Computed properties of Na6O2S (P-31m)

Na6O2S was built from K6O2Se (P-31m; itself a constructed crystal) by replacing Se by S, then replacing K by Na.

Method
We optimised the atoms and lattice with plane-wave PBEsol in our DFT code, keeping the symmetry. We then ran the hybrid HSE06 (Quantum ESPRESSO) on the result. For comparison we relaxed it with the machine-learned potential MACE-MPA-0.

Computing times, on virtual CPUs of a shared AMD EPYC server
Method | k-points | One run
PBEsol (our DFT code) | 4×4×4 | 17 s on 1 CPU
r2SCAN (our DFT code) | 4×4×4 | 13 s on 1 CPU
mTASK (VASP) | 4×4×4 | not given
HSE06 (Quantum ESPRESSO) | 2×2×2 | not given
HSEsol (VASP) | 2×2×2 | not given
MACE-MPA-0 | n/a | under 1 s on 1 CPU
One run is the wall time to compute the 9-atom cell from scratch, at fixed geometry with those k-points, plus any analysis of its bands, orbitals and charges, which differs between methods.

The formation energy's elemental references include the S8 molecule.

Structure
The crystal is trigonal (P-31m). Its primitive cell in JSON:
{"lattice_angstrom": [[6.09, 0.0, 0.0], [-3.045, 5.2741, 0.0], [0.0, 0.0, 5.6548]], "species": ["O", "O", "Na", "Na", "Na", "Na", "Na", "Na", "S"], "fractional": [[0.3333, 0.6667, 0.0], [0.6667, 0.3333, 0.0], [0.3654, 0.0, 0.2054], [0.6346, 0.0, 0.7946], [0.0, 0.3654, 0.2054], [0.0, 0.6346, 0.7946], [0.6346, 0.6346, 0.2054], [0.3654, 0.3654, 0.7946], [0.0, 0.0, 0.5]]}

Properties
Property | Method and value
Band gap (eV) | PBEsol gives 0.99, HSE06 gives 2.21
Formation energy (eV/atom) | PBEsol gives −1.118, MACE-MPA-0 gives −1.173
Volume per atom (Å³) | PBEsol gives 20.18, MACE-MPA-0 gives 20.60
Bulk modulus (GPa) | PBEsol gives 28, MACE-MPA-0 gives 26

In PBEsol the gap is indirect; the valence edge is mainly O p; the conduction edge is mainly Na s. mTASK in the program VASP disagrees on the band gap, giving 4.04 eV.

Stability
At 0 K, PBEsol finds no imaginary vibration at the zone centre.